Relaxed surfaces of GaCoPt2Fe4 (P4/mmm)

Miller indices refer to the conventional cell with roughly a = 3.8 Å, c = 7.2 Å. A slab's termination, or an adsorbate's site, needn't be the most stable one. Unless it was free, the lattice is the bulk crystal's, which may come from another functional.

A (112) slab (5 Co, 20 Fe, 5 Ga and 10 Pt atoms, net moment 72.1 μB), relaxed in r2SCAN:
40
Lattice="5.3577 0 0 0 9.03 0 0 0 22.9301" pbc="T T F"
Ga 2.679 7.546 6.947
Fe 1.32 0.758 7.1
Fe 4.037 0.758 7.1
Pt 0 3.137 7.206
Pt 2.679 3.105 7.203
Fe 1.362 5.361 7.21
Fe 3.996 5.361 7.21
Co 0 7.52 7.338
Pt 2.679 1.259 9.247
Pt 0 1.291 9.268
Ga 0 5.82 9.344
Co 2.679 5.801 9.275
Fe 1.354 7.997 9.288
Fe 4.004 7.997 9.288
Fe 1.34 3.613 9.378
Fe 4.018 3.613 9.378
Fe 1.348 6.459 11.448
Fe 4.01 6.459 11.448
Fe 1.348 2.065 11.482
Fe 4.01 2.065 11.482
Co 0 4.262 11.465
Ga 2.679 4.262 11.465
Pt 0 8.777 11.465
Pt 2.679 8.777 11.465
Fe 1.354 0.526 13.642
Fe 4.004 0.526 13.642
Ga 0 2.704 13.586
Fe 1.34 4.911 13.552
Fe 4.018 4.911 13.552
Co 2.679 2.723 13.655
Pt 0 7.233 13.662
Pt 2.679 7.265 13.683
Co 0 1.003 15.592
Fe 1.362 3.162 15.72
Fe 3.996 3.162 15.72
Pt 0 5.386 15.724
Pt 2.679 5.419 15.727
Fe 1.32 7.765 15.83
Fe 4.037 7.765 15.83
Ga 2.679 0.978 15.983

A (113) slab (12 Co, 48 Fe, 12 Ga and 24 Pt atoms, net moment 172 μB), relaxed in r2SCAN:
96
Lattice="5.3577 0 0 0 21.6722 0 0 0 25.0017" pbc="T T F"
Ga 2.679 20.239 7.235
Fe 1.327 0.716 7.441
Fe 4.031 0.716 7.441
Co 0 20.366 7.431
Fe 1.347 11.259 7.67
Fe 4.011 11.259 7.67
Pt 0 2.839 8.155
Pt 2.679 2.825 8.15
Pt 0 13.497 8.155
Pt 2.679 13.519 8.159
Fe 1.353 4.985 8.496
Fe 4.005 4.985 8.496
Fe 1.321 15.666 8.578
Fe 4.037 15.666 8.578
Ga 0 17.785 8.634
Ga 2.679 7.083 8.654
Co 0 6.986 9.047
Co 2.679 17.71 9.041
Fe 1.333 9.118 9.267
Fe 4.025 9.118 9.267
Fe 1.348 19.811 9.351
Fe 4.01 19.811 9.351
Pt 0 0.41 9.681
Pt 2.679 0.412 9.66
Pt 0 11.309 9.854
Pt 2.679 11.321 9.867
Fe 1.329 2.658 10.343
Fe 4.028 2.658 10.343
Fe 1.341 13.552 10.381
Fe 4.016 13.552 10.381
Co 2.679 4.847 10.585
Ga 0 4.872 10.664
Co 0 15.677 10.693
Ga 2.679 15.69 10.764
Fe 1.356 7.032 11.07
Fe 4.002 7.032 11.07
Fe 1.318 17.812 11.113
Fe 4.039 17.812 11.113
Pt 0 9.294 11.607
Pt 2.679 9.287 11.593
Pt 0 20.109 11.583
Pt 2.679 20.126 11.584
Fe 1.341 0.709 12.045
Fe 4.016 0.709 12.045
Fe 1.33 11.554 12.177
Fe 4.028 11.554 12.177
Co 0 2.904 12.48
Ga 2.679 2.879 12.472
Ga 0 13.736 12.53
Co 2.679 13.711 12.522
Fe 1.349 5.06 12.824
Fe 4.009 5.06 12.824
Fe 1.338 15.906 12.957
Fe 4.02 15.906 12.957
Pt 0 7.328 13.409
Pt 2.679 7.32 13.395
Pt 0 18.161 13.418
Pt 2.679 18.177 13.419
Fe 1.323 9.582 13.932
Fe 4.035 9.582 13.932
Fe 1.36 20.475 13.889
Fe 3.997 20.475 13.889
Ga 0 0.924 14.237
Co 2.679 0.937 14.308
Ga 2.679 11.743 14.338
Co 0 11.767 14.417
Fe 1.338 3.062 14.621
Fe 4.02 3.062 14.621
Fe 1.349 13.956 14.659
Fe 4.008 13.956 14.659
Pt 0 5.293 15.135
Pt 2.679 5.305 15.148
Pt 0 16.203 15.342
Pt 2.679 16.204 15.321
Fe 1.346 7.497 15.735
Fe 4.012 7.497 15.735
Fe 1.331 18.476 15.651
Fe 4.027 18.476 15.651
Co 2.679 9.629 15.955
Co 0 20.577 15.961
Ga 0 9.531 16.348
Fe 1.358 0.949 16.423
Fe 4 0.949 16.423
Ga 2.679 20.501 16.367
Fe 1.326 11.629 16.506
Fe 4.032 11.629 16.506
Pt 0 3.095 16.843
Pt 2.679 3.117 16.846
Pt 2.679 13.775 16.847
Pt 0 13.79 16.852
Fe 1.332 5.355 17.332
Fe 4.026 5.355 17.332
Fe 1.352 15.898 17.561
Fe 4.005 15.898 17.561
Co 2.679 17.92 17.57
Ga 0 18.047 17.767

A (001) slab (2 Co, 8 Fe, 2 Ga and 4 Pt atoms, net moment 28.3 μB), relaxed in r2SCAN with the first 8 atoms held:
16
Lattice="3.7884 0 0 0 3.7884 0 0 0 27.0117" pbc="T T F"
Pt 0 0 10.744
Pt 1.894 1.894 10.744
Fe 1.894 0 12.633
Fe 0 1.894 12.633
Ga 0 0 14.379
Co 1.894 1.894 14.379
Fe 1.894 0 16.125
Fe 0 1.894 16.125
Ga 0 0 7.083
Co 1.894 1.894 7.327
Fe 1.894 0 8.855
Fe 0 1.894 8.855
Pt 0 0 18.021
Pt 1.894 1.894 18.009
Fe 1.894 0 19.883
Fe 0 1.894 19.883

A (111) slab (10 Co, 40 Fe, 10 Ga and 20 Pt atoms, net moment 142.7 μB), relaxed in r2SCAN:
80
Lattice="5.3577 0 0 0 15.4935 0 0 0 26.7879" pbc="T T F"
Ga 0 15.396 7.086
Co 2.679 15.373 7.307
Fe 1.368 5.541 7.93
Fe 3.989 5.541 7.93
Fe 1.323 13.421 7.93
Fe 4.034 13.421 7.93
Pt 0 3.383 8.288
Pt 2.679 3.382 8.286
Pt 0 11.253 8.403
Pt 2.679 11.251 8.393
Fe 1.333 1.164 8.855
Fe 4.025 1.164 8.855
Fe 1.377 8.993 9.039
Fe 3.981 8.993 9.039
Ga 0 6.881 9.56
Co 2.679 6.88 9.575
Ga 2.679 14.62 9.735
Co 0 14.653 9.755
Fe 1.331 4.645 10.207
Fe 4.027 4.645 10.207
Fe 1.329 12.508 10.309
Fe 4.029 12.508 10.309
Pt 0 2.324 10.809
Pt 2.679 2.339 10.815
Pt 0 10.251 10.906
Pt 2.679 10.29 10.925
Fe 1.342 8.008 11.46
Fe 4.015 8.008 11.46
Fe 1.348 0.184 11.606
Fe 4.01 0.184 11.606
Ga 2.679 5.876 12.048
Co 0 5.883 12.054
Ga 0 13.616 12.241
Co 2.679 13.6 12.215
Fe 1.336 3.767 12.695
Fe 4.021 3.767 12.695
Fe 1.332 11.543 12.865
Fe 4.026 11.543 12.865
Pt 0 1.557 13.394
Pt 2.679 1.557 13.394
Pt 0 9.304 13.394
Pt 2.679 9.304 13.394
Fe 1.332 7.065 13.923
Fe 4.026 7.065 13.923
Fe 1.336 14.841 14.093
Fe 4.021 14.841 14.093
Ga 0 4.992 14.547
Co 2.679 5.008 14.573
Co 0 12.726 14.734
Ga 2.679 12.733 14.74
Fe 1.348 2.931 15.181
Fe 4.01 2.931 15.181
Fe 1.342 10.6 15.328
Fe 4.015 10.6 15.328
Pt 2.679 8.319 15.863
Pt 0 8.358 15.882
Pt 0 0.791 15.978
Pt 2.679 0.776 15.972
Fe 1.329 6.1 16.479
Fe 4.029 6.1 16.479
Fe 1.331 13.963 16.581
Fe 4.027 13.963 16.581
Co 0 3.956 17.033
Ga 2.679 3.988 17.053
Ga 0 11.728 17.228
Co 2.679 11.729 17.213
Fe 1.377 9.615 17.749
Fe 3.981 9.615 17.749
Fe 1.333 1.951 17.932
Fe 4.025 1.951 17.932
Pt 0 7.355 18.384
Pt 2.679 7.358 18.394
Pt 0 15.226 18.5
Pt 2.679 15.227 18.502
Fe 1.323 5.188 18.858
Fe 4.034 5.188 18.858
Fe 1.368 13.068 18.858
Fe 3.989 13.068 18.858
Co 2.679 3.236 19.481
Ga 0 3.212 19.702
